Relaxed surfaces of C3V4Pd2 (P-3m1)

Miller indices refer to the conventional cell with roughly a = 2.9 Å, c = 13.1 Å. A slab's termination, or an adsorbate's site, needn't be the most stable one. Unless it was free, the lattice is the bulk crystal's, which may come from another functional.

A (0001) slab (3 C, 2 Pd and 4 V atoms), relaxed in r2SCAN:
9
Lattice="2.8937 0 0 -1.4468 2.506 0 0 0 25.7692" pbc="T T F"
Pd 1.447 0.835 7.304
V 0 0 9.37
C 0 1.671 10.427
V 1.447 0.835 11.649
C 0 0 12.885
V 0 1.671 14.12
C 1.447 0.835 15.343
V 0 0 16.399
Pd 0 1.671 18.465

A (0001) slab with CO added as an adsorbate (10 C, 1 O, 6 Pd and 12 V atoms), relaxed in r2SCAN with the first 18 atoms held:
29
Lattice="0 5.012 0 -4.3405 2.506 0 0 0 25.7692" pbc="T T F"
Pd -1.447 0.835 6.054
Pd -2.894 3.341 6.054
Pd 0 3.341 6.054
V 0 0 8.12
V -1.447 2.506 8.12
V -2.894 5.012 8.12
C -2.894 1.671 9.177
C 0 1.671 9.177
C -1.447 4.177 9.177
V -1.447 0.835 10.399
V -2.894 3.341 10.399
V 0 3.341 10.399
C 0 0 11.635
C -1.447 2.506 11.635
C -2.894 5.012 11.635
V -2.894 1.671 12.87
V 0 1.671 12.87
V -1.447 4.177 12.87
C -1.444 0.834 14.094
C -2.897 3.34 14.095
C 0 3.345 14.095
V -1.447 2.506 15.135
V -2.894 5.012 15.135
V 0 0 15.165
Pd -4.339 4.152 17.293
Pd -1.427 4.184 17.293
Pd -2.909 6.69 17.293
C -4.339 7.514 18.616
O -4.337 7.512 19.783

A (0001) slab with CO added as an adsorbate (10 C, 1 O, 6 Pd and 12 V atoms), relaxed in r2SCAN with the first 18 atoms held:
29
Lattice="0 5.012 0 -4.3405 2.506 0 0 0 25.7692" pbc="T T F"
Pd -1.447 0.835 6.054
Pd -2.894 3.341 6.054
Pd 0 3.341 6.054
V 0 0 8.12
V -1.447 2.506 8.12
V -2.894 5.012 8.12
C -2.894 1.671 9.177
C 0 1.671 9.177
C -1.447 4.177 9.177
V -1.447 0.835 10.399
V -2.894 3.341 10.399
V 0 3.341 10.399
C 0 0 11.635
C -1.447 2.506 11.635
C -2.894 5.012 11.635
V -2.894 1.671 12.87
V 0 1.671 12.87
V -1.447 4.177 12.87
C -1.447 0.836 14.094
C -2.894 3.342 14.097
C 0 3.341 14.097
V -0.004 0.003 15.143
V -1.447 2.502 15.143
V -2.89 5.016 15.143
Pd -0.024 1.651 17.283
Pd -1.443 4.207 17.283
Pd -2.863 6.664 17.284
C -1.44 0.835 18.646
O -1.439 0.838 19.81

A (0001) slab with CO added as an adsorbate (10 C, 1 O, 6 Pd and 12 V atoms), relaxed in r2SCAN with the first 18 atoms held:
29
Lattice="0 5.012 0 -4.3405 2.506 0 0 0 25.7692" pbc="T T F"
Pd -1.447 0.835 6.054
Pd -2.894 3.341 6.054
Pd 0 3.341 6.054
V 0 0 8.12
V -1.447 2.506 8.12
V -2.894 5.012 8.12
C -2.894 1.671 9.177
C 0 1.671 9.177
C -1.447 4.177 9.177
V -1.447 0.835 10.399
V -2.894 3.341 10.399
V 0 3.341 10.399
C 0 0 11.635
C -1.447 2.506 11.635
C -2.894 5.012 11.635
V -2.894 1.671 12.87
V 0 1.671 12.87
V -1.447 4.177 12.87
C -1.441 0.839 14.088
C -2.899 3.345 14.087
C -4.34 5.841 14.087
V -1.453 2.51 15.145
V -2.886 5.016 15.145
V -4.34 7.511 15.145
Pd -2.889 1.674 17.203
Pd -1.441 4.18 17.202
Pd -4.335 4.181 17.353
C -4.327 4.179 19.285
O -4.329 4.178 20.425
